Hexagonal InGa3C3 from first principles

The formula and the starting structure were drawn at random, so another structure may well be more stable.

Method
Structure relaxed by PBEsol in the program GPAW. Relaxed separately: the machine-learned potential PET-OMat-S.

Computing times, on virtual CPUs of a shared server
Method | k-points | One run
PBEsol (GPAW) | 14×14×4 | 81 s on 2 CPUs
PET-OMat-S | n/a | under 1 s on 1 CPU
One run is the wall time to compute the 7-atom cell from scratch, at fixed geometry with those k-points, plus any analysis of its bands, orbitals and charges, which differs between methods.

The density of states is a broadened average over interpolated bands, and can be 20% or more from the value at the Fermi level itself. The formation energy's elemental references include diamond-cubic C.

Structure
The crystal is hexagonal (P-6m2). Its primitive cell in POSCAR format:
InGa3C3
1.0
3.4492 0 0
-1.7246 2.9871 0
0 0 9.7364
C Ga In
3 3 1
Direct
0.6667 0.3333 0.7156
0.3333 0.6667 0
0.6667 0.3333 0.2844
0 0 0
0.3333 0.6667 0.2308
0.3333 0.6667 0.7692
0.6667 0.3333 0.5

Properties
Formation energy (eV/atom): PBEsol gives 0.718, PET-OMat-S gives 0.653
Volume per atom (Å³): PBEsol gives 14.33, PET-OMat-S gives 14.44
Bulk modulus (GPa): PBEsol gives 130, PET-OMat-S gives 110
Density of states at E_F (states/eV per atom): PBEsol gives 0.27
Shear modulus (GPa): PBEsol gives 31, PET-OMat-S gives 49
Highest phonon at Γ (cm⁻¹): PBEsol gives 672, PET-OMat-S gives 608

It has no band gap in PBEsol.

Stability
At 0 K, PBEsol finds no imaginary vibration at the zone centre. In PBEsol it is unstable against its elements.